Relaxed point defects in La3Ga4Ge4 (Immm)

Each is one defect in a periodic cell, named by the atoms that it adds and removes. Nearby atoms may have rearranged, and its site needn't be the most stable one. Unless it was free, the lattice is the bulk crystal's, which may come from another functional.

One Ga vacancy (Ga19Ge20La15), relaxed in r2SCAN+rVV10:
54
Lattice="4.4293 8.3249 0 -8.8586 4.1625 0 2.2147 2.0812 13.3079" pbc="T T T"
La -0.012 4.167 0.002
La -4.42 8.328 0.001
La -4.426 12.483 0.011
Ge -2.419 2.095 1.289
Ge 2.016 6.236 1.283
Ge -6.852 6.257 1.315
Ge -2.41 6.25 1.294
Ge -2.396 10.417 1.313
Ga 2.536 8.325 2.52
Ga -6.259 4.177 2.576
Ga -1.874 4.172 2.558
Ga -6.297 8.334 2.571
Ga -1.879 8.324 2.559
La 0.103 10.409 3.846
La 0.103 2.096 3.857
La 0.102 6.242 3.857
La -4.325 6.266 3.883
La -4.32 10.415 3.858
Ge 2.406 8.331 5.051
Ge -2.181 8.358 5.145
Ge -2.316 12.497 5.142
Ge -2.191 4.147 5.154
Ge 2.234 4.171 5.176
Ga -4.497 4.161 6.535
Ga 0.132 8.322 6.477
Ga 0.006 4.108 6.683
Ga -6.79 6.186 6.739
Ga -2.227 6.26 6.731
Ga 2.377 6.348 6.675
Ga -4.44 8.351 6.686
Ga 2.348 10.313 6.687
Ga -2.353 10.47 6.729
Ge 0.053 6.271 8.122
Ge -0.028 10.383 8.079
Ge -4.527 6.208 8.19
Ge -0.037 1.992 8.256
Ge -4.46 10.47 8.25
La -2.344 4.156 9.417
La -2.322 8.294 9.437
La 2.124 8.329 9.43
La 2.112 4.159 9.473
La -2.334 12.474 9.466
Ga -0.361 6.229 10.726
Ga -0.351 10.397 10.714
Ga -4.778 6.24 10.765
Ga 4.076 6.224 10.779
Ga 4.085 10.428 10.771
Ge 0.202 4.177 12.027
Ge -4.219 8.305 12.028
Ge 0.196 8.317 11.976
Ge 4.612 8.324 12.016
Ge 0.185 12.472 12.003
La -2.216 6.244 13.305
La 2.197 10.403 13.294
